Relaxed point defects in Bi2Ti4O11 (C2/m)

Each is one defect in a periodic cell, named by the atoms that it adds and removes. Nearby atoms may have rearranged, and its site needn't be the most stable one. Unless it was free, the lattice is the bulk crystal's, which may come from another functional.

One O vacancy (Bi10O54Ti20, charge +2), loosely relaxed in r2SCAN:
84
Lattice="-6.9028 0 7.4618 -7.821 0 -7.4557 -7.3619 -9.4413 0.003" pbc="T T T"
O -12.44 -5.628 -7.067
Ti -6.782 -0.004 -5.973
O -13.826 -7.559 -5.728
O -11.068 -3.793 -4.969
O -8.339 -0.001 -4.883
O -8.476 -3.701 -4.819
O -5.49 -0.001 -4.335
O -12.976 -5.678 -4.226
Ti -12.813 -7.568 -3.962
Ti -12.803 -3.799 -3.977
Ti -9.508 -0.002 -3.582
Ti -9.745 -7.554 -3.498
Ti -9.762 -3.768 -3.451
O -9.614 -5.667 -3.195
O -17.072 -7.587 -3.126
O -9.698 -1.865 -3.128
O -14.167 -7.625 -2.685
O -6.802 -1.818 -2.686
O -14.074 -3.767 -2.591
O -11.503 -7.582 -2.467
O -4.141 -1.869 -2.469
O -11.502 -3.816 -2.44
O -8.609 -7.58 -1.835
O -16.016 -5.658 -1.794
O -8.65 -3.788 -1.798
O -8.723 0 -1.729
Ti -15.634 -7.545 -1.609
Ti -8.237 -5.682 -1.632
Ti -15.597 -3.763 -1.63
Ti -8.271 -1.898 -1.613
Bi -12.132 -5.767 -1.067
Bi -4.772 -3.687 -1.063
Bi -12.107 -9.44 -1.003
Bi -12.152 -2.137 -0.981
O -10.074 -5.729 -0.365
O -17.455 -7.506 -0.329
O -10.093 -1.935 -0.334
O -2.714 -0.004 -0.324
O -14.701 -7.498 -0.026
O -7.354 -5.746 0.004
O -14.718 -3.701 0.007
O -7.334 -1.952 -0.032
O -19.362 -9.44 0.282
O -12.001 -7.553 0.407
O -11.979 -3.819 0.391
O -4.639 -1.894 0.407
Bi -9.938 -7.471 1.041
Bi -2.571 -1.964 1.031
Bi -9.986 -0.006 0.997
Bi -17.27 -5.699 1.129
Bi -9.901 -3.729 1.132
Ti -13.861 -7.49 1.609
Ti -6.514 -5.694 1.65
Ti -6.505 -1.964 1.607
Ti -13.875 -3.754 1.652
O -13.37 -1.888 1.733
O -13.461 -5.631 1.798
O -6.098 -3.817 1.799
O -6.152 -0.006 1.76
O -17.954 -7.492 2.475
O -10.611 -5.65 2.487
O -10.595 -1.95 2.474
O -15.37 -7.516 2.597
O -8.019 -5.751 2.639
O -8.015 -1.931 2.591
O -3.285 -0.013 2.862
O -12.521 -7.537 3.179
O -12.517 -3.765 3.23
O -5.17 -1.91 3.182
Ti -5.13 -0.005 3.317
Ti -12.35 -5.651 3.48
Ti -12.353 -1.881 3.497
Ti -9.306 -5.675 4.01
Ti -9.285 -1.888 3.965
O -9.095 -0.003 4.222
O -9.151 -3.783 4.259
O -13.397 -9.439 4.94
O -13.623 -5.685 4.858
O -11.046 -5.628 5.015
O -8.148 -1.866 5.622
Ti -15.059 -9.44 5.796
Bi -11.697 -7.297 6.481
O -9.615 -3.711 7.093
O -6.901 -0.006 7.44

One Ti vacancy (Bi10O55Ti19, charge -4), loosely relaxed in r2SCAN:
84
Lattice="-6.9028 0 7.4618 -7.821 0 -7.4557 -7.3619 -9.4413 0.003" pbc="T T T"
O -12.422 -5.597 -7.001
Bi -10.337 -1.707 -6.131
Ti -6.915 -0.004 -5.956
O -13.867 -7.547 -5.732
O -8.609 -0.002 -5.501
O -11.06 -7.441 -4.948
O -11.072 -3.871 -4.927
O -8.471 -3.799 -4.842
O -5.586 -0.001 -4.356
O -13.04 -5.686 -4.152
Ti -12.79 -7.574 -3.964
Ti -12.817 -3.763 -3.926
Ti -9.758 -7.551 -3.523
Ti -9.768 -3.727 -3.418
O -16.932 -7.523 -3.178
O -9.571 -1.921 -3.18
O -9.631 -5.688 -3.149
O -14.167 -7.746 -2.68
O -6.804 -1.694 -2.681
O -14.138 -3.692 -2.624
O -11.54 -7.585 -2.452
O -4.178 -1.864 -2.455
O -11.51 -3.745 -2.433
O -11.782 -0.002 -2.334
O -8.674 -7.574 -1.77
O -15.957 -5.654 -1.811
O -8.596 -3.788 -1.814
Ti -15.693 -7.62 -1.728
Ti -8.328 -1.825 -1.727
Ti -8.284 -5.684 -1.6
Ti -15.648 -3.755 -1.594
O -8.605 -0.001 -1.206
Bi -12.083 -5.7 -0.95
Bi -4.724 -3.748 -0.955
Bi -19.534 -7.584 -0.941
Bi -12.173 -1.869 -0.943
Bi -4.713 -0.001 -0.949
O -10.038 -5.62 -0.365
O -21.638 -9.439 -0.348
O -17.452 -7.494 -0.343
O -10.09 -1.952 -0.344
O -2.617 -0.001 -0.278
O -14.686 -7.331 -0.026
O -7.32 -5.653 -0.001
O -14.687 -3.789 0.006
O -7.326 -2.116 -0.026
O -11.938 -7.538 0.404
O -4.58 -1.91 0.403
O -11.82 -0.005 0.379
O -11.964 -3.849 0.457
Bi -9.698 -0.003 0.819
Bi -17.262 -5.59 1.103
Bi -9.901 -3.856 1.103
Bi -9.873 -7.736 1.33
Ti -13.846 -7.56 1.546
Ti -6.483 -1.887 1.547
O -6.156 -0.002 1.568
Ti -6.49 -5.654 1.653
Ti -13.852 -3.794 1.66
O -13.409 -1.898 1.726
O -13.418 -5.661 1.832
O -6.058 -3.784 1.833
O -10.794 -9.44 2.288
O -10.612 -5.574 2.53
O -10.602 -1.997 2.51
O -15.342 -7.562 2.628
O -8.015 -5.648 2.611
O -7.981 -1.88 2.626
O -12.421 -7.561 3.178
O -5.061 -1.881 3.175
O -12.578 -3.755 3.304
Ti -12.356 -5.691 3.529
Ti -12.329 -1.876 3.496
Ti -4.906 -0.006 3.559
Ti -9.299 -1.889 3.937
Ti -9.306 -5.714 4.042
O -9.169 -3.758 4.307
O -9.261 -0.002 4.267
O -13.915 -9.437 4.451
O -13.681 -5.748 4.828
O -11.052 -5.698 5.023
O -8.213 -1.866 5.687
Ti -15.108 -9.439 5.759
O -9.582 -3.82 7.093

One Bi vacancy (Bi9O55Ti20, charge -3), loosely relaxed in r2SCAN:
84
Lattice="-6.9028 0 7.4618 -7.821 0 -7.4557 -7.3619 -9.4413 0.003" pbc="T T T"
O -12.432 -5.661 -7.042
Ti -6.852 -0.005 -5.911
O -13.876 -7.553 -5.68
O -11.055 -3.723 -4.974
O -11.074 -7.324 -4.914
O -8.44 -3.786 -4.84
O -8.369 -0.003 -4.78
O -5.54 -0.003 -4.28
O -13.02 -5.651 -4.205
Ti -12.778 -3.796 -3.958
Ti -12.816 -7.566 -3.935
Ti -9.777 -7.575 -3.543
Ti -9.746 -3.796 -3.493
Ti -9.679 0.001 -3.547
O -17.017 -7.547 -3.187
O -9.585 -5.683 -3.198
O -9.655 -1.902 -3.196
O -14.152 -7.575 -2.653
O -6.791 -1.878 -2.658
O -14.1 -3.708 -2.622
O -11.518 -7.648 -2.46
O -11.486 -3.911 -2.489
O -4.157 -1.802 -2.463
O -11.474 -0.005 -2.447
O -8.681 -7.567 -1.782
O -15.968 -5.652 -1.838
O -8.613 -3.796 -1.84
O -8.631 -0.004 -1.825
Ti -15.656 -7.571 -1.577
Ti -8.248 -5.686 -1.641
Ti -15.61 -3.758 -1.637
Ti -8.296 -1.874 -1.587
Bi -4.806 -0.004 -1.059
Bi -19.424 -7.682 -1.015
Bi -12.136 -5.585 -0.983
Bi -4.769 -3.869 -0.984
Bi -12.066 -1.769 -1.018
O -17.399 -7.463 -0.424
O -10.087 -5.682 -0.384
O -10.038 -1.984 -0.432
O -2.776 -0.004 -0.397
O -14.677 -7.481 -0.01
O -7.352 -5.653 -0.004
O -14.712 -3.793 0
O -7.318 -1.967 -0.018
O -0.174 -0.003 0.069
O -12.217 -0.005 0.281
O -11.989 -7.555 0.405
O -11.971 -3.789 0.417
O -4.63 -1.895 0.402
Bi -9.94 -7.509 1.028
Bi -9.889 -3.596 1.045
Bi -2.581 -1.936 1.024
Bi -17.255 -5.844 1.052
Ti -13.828 -7.557 1.629
Ti -6.472 -5.668 1.622
Ti -13.832 -3.785 1.626
Ti -6.466 -1.896 1.62
O -13.402 -5.668 1.783
O -6.044 -3.782 1.777
O -13.416 -1.897 1.779
O -6.074 -0.005 1.806
O -10.591 -5.731 2.487
O -10.614 -2.116 2.541
O -3.218 -0.001 2.484
O -15.325 -7.509 2.634
O -7.982 -5.663 2.618
O -7.963 -1.941 2.628
O -12.478 -7.567 3.222
O -5.116 -1.879 3.217
O -12.552 -3.795 3.25
Ti -12.315 -5.659 3.502
Ti -12.356 -1.886 3.523
Ti -4.974 -0.006 3.506
Ti -9.317 -1.867 3.912
Ti -9.284 -5.648 3.967
O -9.118 -0.003 4.223
O -9.128 -3.765 4.266
O -13.639 -5.734 4.837
O -6.249 -0.001 4.9
O -11.025 -5.541 4.972
O -8.219 -1.877 5.674
Ti -7.817 -0.002 5.845
O -9.626 -3.761 7.075

One interstitial O atom (Bi10O56Ti20, charge -2), loosely relaxed in r2SCAN:
86
Lattice="-6.9028 0 7.4618 -7.821 0 -7.4557 -7.3619 -9.4413 0.003" pbc="T T T"
O -12.478 -5.625 -7.079
Ti -14.262 -9.431 -5.856
O -13.815 -7.547 -5.656
O -11.054 -3.734 -4.995
O -15.789 -9.396 -4.872
O -8.453 -3.773 -4.838
O -12.845 -5.656 -4.228
O -5.587 0 -4.249
Ti -12.78 -7.518 -4.018
Ti -12.832 -3.795 -3.977
Ti -17.079 -9.435 -3.511
Ti -9.69 -7.511 -3.479
Ti -9.73 -3.783 -3.436
O -16.91 -7.53 -3.27
O -9.665 -5.647 -3.213
O -9.569 -1.862 -3.208
O -14.062 -7.537 -2.62
O -14.116 -3.768 -2.607
O -6.73 -1.907 -2.581
O -18.828 -9.359 -2.47
O -11.463 -7.573 -2.457
O -11.48 -3.694 -2.463
O -4.124 -1.729 -2.5
O -8.635 -7.56 -1.88
O -16.006 -9.417 -1.802
O -15.996 -5.657 -1.8
O -8.704 -3.759 -1.795
Ti -15.58 -7.532 -1.648
Ti -15.621 -3.771 -1.594
Ti -8.254 -1.876 -1.598
Ti -8.121 -5.649 -1.366
Bi -12.11 -9.387 -1.054
Bi -19.48 -7.627 -1.111
Bi -12.083 -5.728 -1.09
Bi -4.859 -3.829 -1.039
Bi -12.141 -1.962 -1.032
O -10.063 -9.369 -0.35
O -17.446 -7.55 -0.381
O -10.046 -5.674 -0.374
O -10.088 -1.857 -0.383
O -6.951 -4.6 -0.223
O -14.725 -7.554 -0.004
O -14.692 -3.753 0.013
O -7.392 -1.765 0.035
O -14.664 -0.102 -0.03
O -7.75 -6.71 0.227
O -12.009 -7.485 0.333
O -11.968 -3.759 0.382
O -4.633 -1.934 0.356
O -11.972 -0.004 0.387
Bi -17.286 -9.338 1.045
Bi -9.833 -7.477 1.045
Bi -17.346 -5.58 1.093
Bi -9.937 -3.672 1.126
Bi -2.582 -1.912 1.053
Ti -6.581 -5.663 1.367
Ti -13.798 -7.533 1.606
Ti -6.482 -1.891 1.647
Ti -13.835 -3.77 1.656
O -13.384 -9.428 1.77
O -13.418 -5.647 1.807
O -13.414 -1.888 1.811
O -6.064 -3.744 1.882
O -17.935 -7.609 2.471
O -10.58 -5.527 2.487
O -10.592 -1.942 2.475
O -3.211 -0.133 2.501
O -15.303 -7.531 2.62
O -7.954 -5.542 2.602
O -7.985 -1.898 2.647
O -12.395 -7.545 3.145
O -5.132 -1.868 3.239
O -12.512 -3.772 3.278
Ti -12.344 -5.667 3.537
Ti -12.336 -1.866 3.522
Ti -4.943 -0.007 3.455
Ti -9.257 -5.632 3.93
Ti -9.298 -1.854 4.004
O -16.464 -9.435 4.225
O -9.201 -3.756 4.319
O -13.614 -9.405 4.816
O -13.651 -5.762 4.86
O -11.021 -5.776 4.979
O -8.215 -1.877 5.692
Ti -15.118 -9.415 5.818
O -9.587 -3.821 7.137

One interstitial Ti atom (Bi10O55Ti21, charge +4), loosely relaxed in r2SCAN:
86
Lattice="-6.9028 0 7.4618 -7.821 0 -7.4557 -7.3619 -9.4413 0.003" pbc="T T T"
O -12.525 -5.675 -7.121
Ti -14.325 -9.419 -5.831
O -13.877 -7.563 -5.678
O -11.063 -3.713 -4.98
O -15.822 -9.397 -4.825
O -8.374 -3.918 -4.76
O -12.893 -5.674 -4.288
O -5.614 -0.021 -4.224
Ti -12.853 -7.583 -3.975
Ti -12.842 -3.772 -3.978
Ti -17.113 -9.412 -3.498
Ti -9.911 -7.684 -3.448
Ti -9.899 -3.665 -3.447
O -9.636 -5.679 -3.29
O -9.614 -1.885 -3.25
O -17.007 -7.556 -3.174
O -14.125 -7.521 -2.608
O -14.115 -3.824 -2.607
O -6.751 -1.959 -2.615
O -11.534 -7.542 -2.458
O -11.525 -3.81 -2.459
O -4.152 -1.878 -2.467
O -11.512 -0.036 -2.463
O -8.737 -7.555 -1.767
O -16.036 -5.67 -1.751
O -8.736 -3.793 -1.772
O -8.671 -0.02 -1.801
Ti -15.638 -7.579 -1.625
Ti -15.63 -3.762 -1.633
Ti -8.26 -1.91 -1.614
Ti -8.454 -5.675 -1.392
Bi -12.187 -5.671 -1.105
Bi -4.85 -3.766 -1.056
Bi -12.196 -1.771 -1.108
Bi -4.831 -0.132 -1.105
Bi -19.564 -7.589 -1.045
O -17.507 -7.552 -0.375
O -10.136 -5.67 -0.409
O -10.15 -1.89 -0.4
O -2.786 -0.02 -0.403
O -7.407 -9.433 0.009
O -14.787 -7.627 0.037
O -7.352 -5.672 -0.006
O -14.791 -3.724 0.036
O -7.401 -1.92 0.008
O -12.055 -7.544 0.384
O -12.055 -3.806 0.385
O -4.678 -1.901 0.356
O -12.04 -0.01 0.361
Bi -17.403 -5.668 0.946
Bi -17.324 -9.427 1.023
Bi -9.974 -7.701 1.035
Bi -9.97 -3.651 1.039
Bi -2.6 -1.918 1.018
Ti -13.703 -7.669 1.479
Ti -13.707 -3.68 1.477
Ti -6.427 -5.675 1.648
Ti -6.503 -1.928 1.628
O -13.534 -5.675 1.837
O -6.059 -3.786 1.781
O -13.475 -1.88 1.808
O -6.107 -0.026 1.804
O -10.609 -9.436 2.46
O -17.969 -7.64 2.484
O -10.509 -5.675 2.451
O -10.612 -1.907 2.457
O -8.005 -1.94 2.626
O -15.279 -7.437 2.702
O -7.911 -5.681 2.673
O -12.429 -7.544 3.177
Ti -14.89 -5.678 3.218
O -12.43 -3.808 3.175
O -5.15 -1.888 3.23
Ti -12.062 -5.679 3.441
Ti -12.358 -1.916 3.508
Ti -4.995 -0.001 3.509
Ti -9.181 -5.672 3.98
Ti -9.295 -1.933 3.955
O -9.158 -0.024 4.21
O -9.177 -3.792 4.271
O -13.839 -5.676 4.683
O -13.655 -9.391 4.846
O -11.062 -5.673 4.991
O -8.217 -1.885 5.655
Ti -15.166 -9.435 5.848
O -9.69 -3.79 7.076

One interstitial Bi atom (Bi11O55Ti20, charge +5), loosely relaxed in r2SCAN:
86
Lattice="-6.9028 0 7.4618 -7.821 0 -7.4557 -7.3619 -9.4413 0.003" pbc="T T T"
O -12.43 -5.762 -6.98
Bi -9.727 -1.368 -6.379
Ti -14.216 -9.418 -5.855
O -13.973 -7.543 -5.691
O -11.131 -3.775 -4.953
O -8.459 -3.772 -4.884
O -8.475 -0.111 -4.913
O -12.942 -9.396 -4.314
O -13.054 -5.655 -4.202
Ti -12.755 -7.477 -3.965
Ti -12.836 -3.78 -3.794
Ti -9.734 -3.776 -3.588
Ti -17.136 -9.399 -3.466
Ti -9.779 -7.593 -3.469
O -16.853 -7.55 -3.269
O -9.638 -5.668 -3.18
O -9.643 -1.889 -3.17
O -14.018 -7.622 -2.567
O -14.155 -3.762 -2.581
O -6.796 -1.833 -2.627
O -18.83 -9.39 -2.492
O -11.469 -7.606 -2.497
O -4.146 -1.679 -2.516
O -11.494 -3.778 -2.437
O -8.458 -3.779 -1.91
O -15.991 -9.409 -1.789
O -8.625 -7.588 -1.805
O -16.045 -5.667 -1.789
Bi -6.206 -3.775 -1.774
Ti -15.556 -7.528 -1.694
Ti -8.457 -5.777 -1.572
Ti -15.664 -3.778 -1.558
Ti -8.456 -1.779 -1.573
Bi -19.446 -7.52 -1.051
Bi -4.727 -0.041 -1.062
Bi -12.208 -5.605 -0.969
Bi -12.203 -1.957 -0.968
O -10.029 -9.318 -0.363
O -17.385 -7.674 -0.357
O -10.089 -5.665 -0.392
O -10.085 -1.893 -0.385
O -16.967 -3.763 -0.061
O -14.796 -7.251 0.034
O -7.388 -5.501 -0.041
O -14.513 -3.792 -0.04
O -7.379 -2.066 -0.045
O -14.804 -0.294 0.038
O -12.048 -7.491 0.4
O -11.933 -3.782 0.441
O -12.05 -0.064 0.397
O -4.6 -1.8 0.467
Bi -4.145 -3.782 0.573
Bi -10.021 -7.428 1.12
Bi -16.615 -6.187 1.085
Bi -9.851 -3.777 1.148
Bi -10.024 -0.119 1.121
Ti -13.753 -7.585 1.603
Ti -6.594 -5.7 1.643
Ti -13.785 -3.78 1.612
Ti -6.592 -1.859 1.641
O -5.983 -3.781 1.739
O -13.408 -5.646 1.828
O -13.399 -1.912 1.818
O -6.156 -0.014 1.761
O -10.564 -9.432 2.466
O -17.932 -7.561 2.468
O -15.385 -7.452 2.537
O -10.644 -5.562 2.476
O -10.639 -1.995 2.475
O -8.086 -5.562 2.592
O -8.085 -1.997 2.589
O -12.486 -7.603 3.144
O -5.228 -1.898 3.24
Ti -12.337 -5.771 3.464
O -12.553 -3.777 3.484
Ti -12.332 -1.788 3.46
Ti -4.931 -0.082 3.494
Ti -9.354 -5.639 4.051
Ti -9.348 -1.912 4.05
O -9.034 -0.005 4.181
O -9.23 -3.778 4.366
O -13.698 -5.722 4.839
O -13.556 -9.385 4.893
O -11.051 -5.88 4.947
O -8.223 -1.885 5.666
Ti -7.735 -0.027 5.76

One interstitial Bi atom (Bi11O55Ti20, charge +3), loosely relaxed in r2SCAN:
86
Lattice="-6.9028 0 7.4618 -7.821 0 -7.4557 -7.3619 -9.4413 0.003" pbc="T T T"
Ti -14.268 -9.328 -5.882
Bi -11.306 -5.655 -5.911
O -13.842 -7.49 -5.646
O -8.386 -3.866 -4.941
O -11.073 -3.57 -4.935
O -15.763 -9.334 -4.831
O -12.778 -5.661 -4.309
O -12.986 -9.429 -4.178
Ti -12.835 -7.604 -3.84
Ti -12.832 -3.726 -3.836
Ti -9.69 -3.753 -3.552
Ti -9.703 -0.017 -3.556
Ti -9.699 -7.572 -3.549
O -9.645 -5.667 -3.318
O -9.514 -1.889 -3.276
O -17.044 -7.562 -3.114
O -14.187 -7.462 -2.662
O -14.188 -3.862 -2.662
O -6.692 -1.955 -2.591
O -4.085 -1.768 -2.469
O -11.445 -0.112 -2.465
O -11.497 -7.524 -2.446
O -11.496 -3.806 -2.444
O -8.688 -7.538 -1.844
O -8.683 -3.791 -1.845
O -8.608 -0.022 -1.786
O -16.025 -5.665 -1.699
Ti -8.307 -5.664 -1.666
Ti -15.698 -7.598 -1.641
Ti -15.696 -3.727 -1.636
Ti -8.236 -1.914 -1.635
Bi -4.702 -3.713 -1.157
Bi -19.439 -7.611 -1.148
Bi -12.147 -5.667 -1.055
Bi -12.11 -1.87 -1.015
Bi -4.752 -0.019 -1.015
O -10.062 -9.409 -0.395
O -10.139 -5.663 -0.395
O -10.06 -1.913 -0.394
O -17.429 -7.55 -0.309
O -7.364 -9.326 0.001
O -14.592 -7.507 -0.038
O -14.589 -3.828 -0.036
O -7.365 -2.001 0.001
O -7.659 -5.668 0.072
O -5.045 -5.664 0.142
O -11.972 -7.587 0.429
O -11.97 -3.741 0.431
O -4.619 -1.893 0.378
O -11.984 -0.001 0.387
Bi -15.468 -5.668 0.872
Bi -17.268 -9.407 1.027
Bi -9.889 -7.542 1.016
Bi -9.886 -3.775 1.021
Bi -2.54 -1.909 1.023
Ti -6.634 -5.664 1.564
Ti -6.45 -2.007 1.577
Ti -13.588 -7.747 1.664
O -13.415 -5.666 1.718
Ti -13.582 -3.589 1.663
O -6.017 -3.84 1.807
O -13.421 -1.799 1.804
O -6.053 -0.094 1.792
O -17.976 -7.747 2.522
O -15.29 -7.469 2.519
O -10.585 -5.662 2.496
O -10.574 -1.898 2.487
O -3.211 -0.001 2.482
O -7.946 -2.004 2.624
O -7.977 -5.657 2.749
O -12.451 -7.577 3.209
O -12.453 -3.754 3.212
O -5.176 -1.898 3.279
Ti -12.345 -5.669 3.515
Ti -12.281 -1.808 3.561
Ti -4.914 -0.084 3.561
Ti -9.247 -1.867 3.905
Ti -9.329 -5.661 4.005
O -9.045 -0.001 4.177
O -9.233 -3.768 4.353
O -13.658 -5.667 4.841
O -13.593 -9.371 4.873
O -11.073 -5.674 4.977
O -8.155 -1.864 5.677
Ti -15.139 -9.41 5.825
O -9.601 -3.778 7.152

One interstitial Bi atom (Bi11O55Ti20, charge +4, atomic moments summing to 0.9 μB), loosely relaxed in r2SCAN:
86
Lattice="-6.9028 0 7.4618 -7.821 0 -7.4557 -7.3619 -9.4413 0.003" pbc="T T T"
O -12.406 -5.872 -6.899
Bi -9.782 -1.383 -6.343
Ti -14.236 -9.425 -5.846
O -14.013 -7.56 -5.659
O -11.133 -3.776 -5.006
O -8.459 -3.777 -4.917
O -8.484 -0.122 -4.892
O -12.939 -9.401 -4.305
O -13.048 -5.67 -4.205
Ti -12.766 -7.485 -3.947
Ti -12.846 -3.78 -3.858
Ti -9.771 -3.777 -3.632
Ti -17.152 -9.397 -3.454
Ti -9.793 -7.593 -3.457
O -16.877 -7.548 -3.253
O -9.639 -5.659 -3.194
O -9.644 -1.897 -3.188
O -6.815 -1.821 -2.656
O -14.037 -7.62 -2.563
O -14.159 -3.774 -2.641
O -11.475 -7.55 -2.5
O -11.502 -3.78 -2.46
O -4.153 -1.719 -2.498
O -11.475 -0.01 -2.497
O -8.493 -3.778 -1.898
O -16.008 -9.412 -1.783
O -8.644 -7.583 -1.794
O -16.037 -5.666 -1.79
Bi -6.261 -3.777 -1.835
Ti -15.569 -7.526 -1.676
Ti -8.463 -5.767 -1.577
Ti -8.46 -1.787 -1.582
Ti -15.636 -3.78 -1.541
Bi -19.469 -7.478 -0.998
Bi -12.206 -5.59 -0.98
Bi -12.199 -1.962 -0.984
Bi -4.745 -0.09 -1.009
O -10.031 -9.332 -0.37
O -17.389 -7.667 -0.361
O -10.081 -5.657 -0.393
O -10.077 -1.897 -0.391
O -7.362 -5.524 -0.054
O -14.378 -3.796 -0.097
O -7.352 -2.038 -0.06
O -14.809 -7.263 0.044
O -16.823 -3.74 -0.017
O -14.816 -0.284 0.05
O -12.045 -7.494 0.404
O -11.891 -3.779 0.446
Bi -4.112 -3.786 0.417
O -12.046 -0.062 0.404
O -4.573 -1.697 0.551
Bi -10.019 -7.432 1.112
Bi -16.667 -6.179 1.119
Bi -9.838 -3.775 1.143
Bi -10.02 -0.119 1.115
Ti -13.768 -7.578 1.607
Ti -6.572 -5.693 1.645
Ti -13.772 -3.78 1.605
Ti -6.566 -1.87 1.641
O -5.991 -3.781 1.741
O -13.395 -5.647 1.821
O -13.392 -1.911 1.817
O -6.191 0.001 1.791
O -10.573 -9.397 2.472
O -17.934 -7.59 2.471
O -10.632 -5.574 2.478
O -10.627 -1.983 2.476
O -15.392 -7.436 2.553
O -8.077 -5.559 2.599
O -8.074 -2.001 2.591
O -12.486 -7.597 3.154
O -5.225 -1.884 3.247
Ti -12.333 -5.771 3.463
O -12.541 -3.778 3.454
Ti -12.326 -1.788 3.459
Ti -4.944 -0.073 3.512
Ti -9.343 -5.634 4.05
Ti -9.331 -1.915 4.048
O -9.055 -0.006 4.195
O -9.233 -3.778 4.382
O -13.72 -5.733 4.811
O -13.573 -9.372 4.902
O -11.062 -5.842 4.965
O -8.196 -1.885 5.648
Ti -7.747 -0.027 5.781

O in place of one Ti atom (Bi10O56Ti19, charge +2, atomic moments summing to 1.7 μB), loosely relaxed in r2SCAN:
85
Lattice="-6.9028 0 7.4618 -7.821 0 -7.4557 -7.3619 -9.4413 0.003" pbc="T T T"
O -15.137 -9.378 -7.446
O -12.477 -5.649 -7.017
O -8.346 -0.002 -6.226
Ti -13.687 -9.431 -5.848
O -13.889 -7.568 -5.605
O -11.068 -7.415 -4.965
O -11.075 -3.741 -4.987
O -8.467 -3.503 -4.81
O -12.732 -9.437 -4.271
O -13.035 -5.64 -4.118
Ti -12.799 -3.738 -3.976
Ti -12.789 -7.489 -3.857
O -9.603 -0.6 -3.943
Ti -9.778 -7.533 -3.574
Ti -9.734 -3.84 -3.521
O -9.557 -5.64 -3.319
O -16.92 -7.546 -3.123
O -9.773 -1.674 -3.102
O -6.864 -1.65 -2.694
O -14.132 -7.796 -2.628
O -11.438 -3.716 -2.464
O -14.02 -3.639 -2.52
O -19.103 -9.416 -2.359
O -11.511 -7.464 -2.435
O -4.184 -1.923 -2.423
O -8.656 -3.732 -1.896
O -8.749 -7.512 -1.773
O -15.911 -5.658 -1.837
Ti -15.674 -7.634 -1.692
Ti -15.586 -3.787 -1.651
Ti -8.258 -5.646 -1.605
Ti -8.208 -1.846 -1.5
Bi -12.117 -2.03 -1.096
O -8.555 -0.014 -1.119
Bi -12.204 -5.688 -1.035
Bi -4.889 -3.831 -0.979
Bi -4.804 -0.048 -0.873
O -17.464 -7.488 -0.369
O -10.097 -5.657 -0.373
O -10.101 -9.415 -0.286
O -10.073 -1.959 -0.344
O -14.721 -7.302 0.01
O -7.363 -5.633 -0.001
O -7.232 -2.187 -0.016
O -14.796 -3.74 0.061
O -19.243 -9.431 0.35
O -12.02 -7.445 0.396
O -12.026 -3.813 0.441
O -4.582 -1.98 0.386
Bi -17.074 -9.431 0.834
Bi -2.472 -2.131 0.871
Bi -17.282 -5.742 1.037
Bi -9.972 -7.326 1.083
Bi -9.948 -3.753 1.138
Ti -13.854 -7.552 1.555
Ti -13.855 -3.754 1.635
O -6.004 -0.002 1.575
Ti -6.504 -5.668 1.659
Ti -6.464 -1.859 1.674
O -13.384 -1.858 1.811
O -13.528 -5.642 1.907
O -6.102 -3.785 1.886
O -10.642 -5.628 2.487
O -10.619 -2.056 2.527
O -15.339 -7.705 2.641
O -8.057 -5.741 2.559
O -8.016 -1.748 2.598
O -2.846 -0.403 2.721
O -12.39 -7.609 3.17
O -5.174 -1.837 3.224
O -12.575 -3.786 3.333
Ti -12.384 -5.706 3.498
Ti -12.352 -1.955 3.603
Ti -12.452 -9.429 3.73
Ti -9.351 -1.967 3.943
Ti -9.266 -5.77 4.036
O -9.062 -3.772 4.222
O -9.308 -0.001 4.281
O -13.886 -9.411 4.845
O -13.639 -5.791 4.877
O -11.028 -5.698 5.011
Ti -15.484 -9.418 5.737
O -8.3 -1.885 5.775
Bi -11.683 -7.468 6.328
O -9.677 -3.891 7.012
